Relaxed crystal structures

AuSi (Cmcm), relaxed in PBEsol:
{"group": "Cmcm", "cell": {"a": 8.011, "b": 9.277, "c": 4.68}, "sites": [["Au", "8g", 0.2122, 0.1721, 0.25], ["Si", "8g", 0.1485, 0.9134, 0.25]]}

AuSb (P63/mmc), relaxed in r2SCAN:
{"group": "P6_3/mmc", "cell": {"a": 4.423, "c": 5.598}, "sites": [["Au", "2a", 0, 0, 0], ["Sb", "2c", "1/3", "2/3", 0.25]]}
